Relaxed structures: P4/nmm SrHCl(001) on Pnma CsPbBr3(010)

4 cells of SrHCl(001) on 1 of CsPbBr3(010), with [010] along [001]; the film is strained by +3.2% and −2.8% in the plane and +0.0% along its normal. The learned potential PET-MAD placed the film on the substrate, for up to three pairs of terminations. DFT then relaxed up to 6 Å on each side of the interface, with the rest of the substrate held and the rest of the film rigid, and the same atoms of each slab alone.

The interface (24 Br, 24 Cl, 8 Cs, 24 H, 8 Pb and 24 Sr atoms), relaxed in r2SCAN+rVV10:
112
Lattice="7.9385 0 0 0 8.429 0 0 0 56" pbc="T T F"
Br 0.334 0.029 6.796
Br 3.622 4.257 6.801
Cs 7.91 3.66 7.083
Cs 4.011 7.874 7.083
Br 5.485 1.664 9.402
Br 6.424 5.88 9.405
Pb 3.96 4.213 9.723
Pb 0.011 8.424 9.72
Br 1.503 2.573 10.193
Br 2.468 6.785 10.192
Cs 3.791 0.582 12.755
Br 4.482 4.184 12.755
Cs 0.179 4.796 12.755
Br 7.426 8.398 12.755
Br 1.507 2.561 15.286
Br 2.463 6.776 15.286
Pb 0 0 15.694
Pb 3.969 4.215 15.694
Br 5.476 1.653 16.102
Br 6.432 5.868 16.102
Br 0.513 0.031 18.633
Cs 7.76 3.633 18.633
Br 3.457 4.245 18.633
Cs 4.148 7.847 18.633
Br 5.476 1.653 21.164
Br 6.432 5.868 21.164
Pb 0 0 21.572
Pb 3.969 4.215 21.572
Br 1.507 2.561 21.981
Br 2.463 6.776 21.981
Br 4.553 4.194 24.497
Br 7.366 8.407 24.499
Cs 3.763 0.56 24.613
Cs 0.219 4.773 24.621
Br 1.749 2.525 27.108
Br 2.246 6.742 27.105
Pb 7.905 0.185 27.402
Pb 4.026 4.4 27.402
Br 5.716 2.051 27.974
Br 6.222 6.262 27.974
Cl 0.098 0.087 30.327
Cl 3.906 4.301 30.329
Cl 3.913 0.034 30.396
Cl 0.093 4.249 30.396
Sr 5.969 2.169 31.322
Sr 5.975 6.383 31.322
Sr 2.004 2.172 31.446
Sr 2.001 6.387 31.446
H 5.996 0.064 32.742
H 5.949 4.278 32.742
H 1.976 0.065 32.818
H 7.935 2.147 32.79
H 4.01 2.194 32.783
H 2.029 4.279 32.818
H 4.009 6.362 32.79
H 7.934 6.409 32.783
Sr 0.005 0.066 34.214
Sr 4 0.063 34.164
Sr 0.006 4.277 34.164
Sr 4.001 4.28 34.213
Cl 2.003 2.172 35.209
Cl 5.972 2.172 35.209
Cl 2.003 6.386 35.209
Cl 5.972 6.386 35.209
Cl 0.021 0.066 37.268
Cl 3.99 0.066 37.268
Cl 0.021 4.28 37.268
Cl 3.99 4.28 37.268
Sr 2.005 2.173 38.298
Sr 5.975 2.173 38.298
Sr 2.005 6.388 38.298
Sr 5.975 6.388 38.298
H 2.001 0.067 39.707
H 5.971 0.067 39.707
H 0.022 2.17 39.71
H 3.992 2.17 39.71
H 2.001 4.282 39.707
H 5.971 4.282 39.707
H 0.022 6.384 39.71
H 3.992 6.384 39.71
Sr 0.018 0.064 41.119
Sr 3.987 0.064 41.119
Sr 0.018 4.279 41.119
Sr 3.987 4.279 41.119
Cl 2.003 2.172 42.149
Cl 5.972 2.172 42.149
Cl 2.003 6.386 42.149
Cl 5.972 6.386 42.149
Cl 0.021 0.066 44.207
Cl 3.99 0.066 44.207
Cl 0.021 4.28 44.207
Cl 3.99 4.28 44.207
Sr 1.999 2.174 45.253
Sr 5.968 2.174 45.253
Sr 1.999 6.389 45.253
Sr 5.968 6.389 45.253
H 2.001 0.069 46.65
H 5.97 0.069 46.65
H 2.001 4.283 46.65
H 5.97 4.283 46.65
H 0.016 2.175 46.651
H 3.986 2.175 46.651
H 0.016 6.389 46.651
H 3.986 6.389 46.651
Sr 0.018 0.07 48.052
Sr 3.987 0.07 48.052
Sr 0.018 4.284 48.052
Sr 3.987 4.284 48.052
Cl 2.002 2.179 49.16
Cl 5.971 2.179 49.16
Cl 2.002 6.394 49.16
Cl 5.971 6.394 49.16

The strained slab of P4/nmm SrHCl(001) alone (24 Cl, 24 H and 24 Sr atoms), relaxed in r2SCAN+rVV10:
72
Lattice="7.9385 0 0 0 8.429 0 0 0 32" pbc="T T F"
Cl 0.021 0.071 6.546
Cl 3.99 0.071 6.546
Cl 0.021 4.286 6.546
Cl 3.99 4.286 6.546
Sr 2.006 2.179 7.654
Sr 5.976 2.179 7.654
Sr 2.006 6.393 7.654
Sr 5.976 6.393 7.654
H 2.005 0.07 9.057
H 5.975 0.07 9.057
H 0.02 2.177 9.057
H 3.989 2.177 9.057
H 2.005 4.284 9.057
H 5.975 4.284 9.057
H 0.02 6.392 9.057
H 3.989 6.392 9.057
Sr 0.021 0.07 10.457
Sr 3.991 0.07 10.457
Sr 0.021 4.285 10.457
Sr 3.991 4.285 10.457
Cl 2.005 2.176 11.503
Cl 5.974 2.176 11.503
Cl 2.005 6.39 11.503
Cl 5.974 6.39 11.503
Cl 0.022 0.07 13.561
Cl 3.992 0.07 13.561
Cl 0.022 4.284 13.561
Cl 3.992 4.284 13.561
Sr 2.007 2.177 14.591
Sr 5.976 2.177 14.591
Sr 2.007 6.391 14.591
Sr 5.976 6.391 14.591
H 2.003 0.071 16.001
H 5.972 0.071 16.001
H 0.024 2.174 16.003
H 3.993 2.174 16.003
H 2.003 4.286 16.001
H 5.972 4.286 16.001
H 0.024 6.388 16.003
H 3.993 6.388 16.003
Sr 0.02 0.068 17.412
Sr 3.989 0.068 17.412
Sr 0.02 4.283 17.412
Sr 3.989 4.283 17.412
Cl 2.005 2.176 18.443
Cl 5.974 2.176 18.443
Cl 2.005 6.39 18.443
Cl 5.974 6.39 18.443
Cl 0.022 0.07 20.501
Cl 3.992 0.07 20.501
Cl 0.022 4.284 20.501
Cl 3.992 4.284 20.501
Sr 2.001 2.178 21.546
Sr 5.97 2.178 21.546
Sr 2.001 6.393 21.546
Sr 5.97 6.393 21.546
H 2.002 0.073 22.944
H 5.972 0.073 22.944
H 0.018 2.179 22.944
H 3.987 2.179 22.944
H 2.002 4.287 22.944
H 5.972 4.287 22.944
H 0.018 6.393 22.944
H 3.987 6.393 22.944
Sr 0.02 0.074 24.345
Sr 3.989 0.074 24.345
Sr 0.02 4.288 24.345
Sr 3.989 4.288 24.345
Cl 2.003 2.183 25.453
Cl 5.972 2.183 25.453
Cl 2.003 6.398 25.453
Cl 5.972 6.398 25.453

The interface (24 Br, 24 Cl, 8 Cs, 24 H, 8 Pb and 24 Sr atoms), relaxed in r2SCAN+rVV10:
112
Lattice="7.9385 0 0 0 8.429 0 0 0 56" pbc="T T F"
Br 1.505 2.503 6.913
Br 2.477 6.724 6.913
Pb 3.928 4.142 7.135
Pb 0.044 8.354 7.135
Br 5.606 1.722 7.694
Br 6.309 5.936 7.7
Br 0.515 0.004 9.961
Cs 7.768 3.653 10.012
Br 3.457 4.221 9.965
Cs 4.153 7.87 10.01
Br 5.476 1.653 12.558
Br 6.432 5.868 12.558
Pb 0 0 12.966
Pb 3.969 4.215 12.966
Br 1.507 2.561 13.374
Br 2.463 6.776 13.374
Cs 3.791 0.582 15.905
Br 4.482 4.184 15.905
Cs 0.179 4.796 15.905
Br 7.426 8.398 15.905
Br 1.507 2.561 18.436
Br 2.463 6.776 18.436
Pb 0 0 18.844
Pb 3.969 4.215 18.844
Br 5.476 1.653 19.253
Br 6.432 5.868 19.253
Br 0.513 0.031 21.784
Cs 7.76 3.633 21.784
Br 3.457 4.245 21.784
Cs 4.148 7.847 21.784
Br 5.522 1.671 24.309
Br 6.399 5.89 24.308
Pb 3.974 4.205 24.773
Pb 0.012 8.421 24.774
Br 1.54 2.517 25.017
Br 2.442 6.731 25.013
Cs 3.931 0.519 27.352
Cs 0.045 4.736 27.352
Br 4.213 4.136 27.721
Br 7.75 8.353 27.724
Cl 2.044 1.939 30.163
Cl 5.975 1.936 30.238
Cl 6.025 6.144 30.238
Cl 2.017 6.158 30.159
Sr 4.018 4.048 31.164
Sr 0.044 8.262 31.164
Sr 0.045 4.034 31.405
Sr 4.018 8.249 31.405
H 0.055 1.931 32.678
H 4.007 1.929 32.685
H 2.063 4.04 32.68
H 5.971 4.039 32.694
H 0.058 6.144 32.685
H 4.01 6.146 32.678
H 2.001 8.255 32.681
H 6.032 8.253 32.692
Sr 2.033 1.931 34.094
Sr 6 1.931 34.084
Sr 2.032 6.146 34.094
Sr 6.004 6.145 34.085
Cl 0.048 4.038 35.108
Cl 4.017 4.038 35.108
Cl 0.048 8.253 35.108
Cl 4.017 8.253 35.108
Cl 2.035 1.932 37.167
Cl 6.004 1.932 37.167
Cl 2.035 6.147 37.167
Cl 6.004 6.147 37.167
Sr 0.05 4.04 38.197
Sr 4.019 4.04 38.197
Sr 0.05 8.254 38.197
Sr 4.019 8.254 38.197
H 0.046 1.934 39.606
H 4.015 1.934 39.606
H 2.037 4.036 39.609
H 6.006 4.036 39.609
H 0.046 6.149 39.606
H 4.015 6.149 39.606
H 2.037 8.251 39.609
H 6.006 8.251 39.609
Sr 2.032 1.931 41.018
Sr 6.002 1.931 41.018
Sr 2.032 6.146 41.018
Sr 6.002 6.146 41.018
Cl 0.048 4.038 42.048
Cl 4.017 4.038 42.048
Cl 0.048 8.253 42.048
Cl 4.017 8.253 42.048
Cl 2.035 1.932 44.106
Cl 6.004 1.932 44.106
Cl 2.035 6.147 44.106
Cl 6.004 6.147 44.106
Sr 0.044 4.041 45.152
Sr 4.013 4.041 45.152
Sr 0.044 8.255 45.152
Sr 4.013 8.255 45.152
H 0.046 1.935 46.549
H 4.015 1.935 46.549
H 2.03 4.042 46.549
H 6 4.042 46.549
H 0.046 6.15 46.549
H 4.015 6.15 46.549
H 2.03 8.256 46.549
H 6 8.256 46.549
Sr 2.032 1.936 47.95
Sr 6.002 1.936 47.95
Sr 2.032 6.151 47.95
Sr 6.002 6.151 47.95
Cl 0.046 4.046 49.059
Cl 4.016 4.046 49.059
Cl 0.046 8.26 49.059
Cl 4.016 8.26 49.059
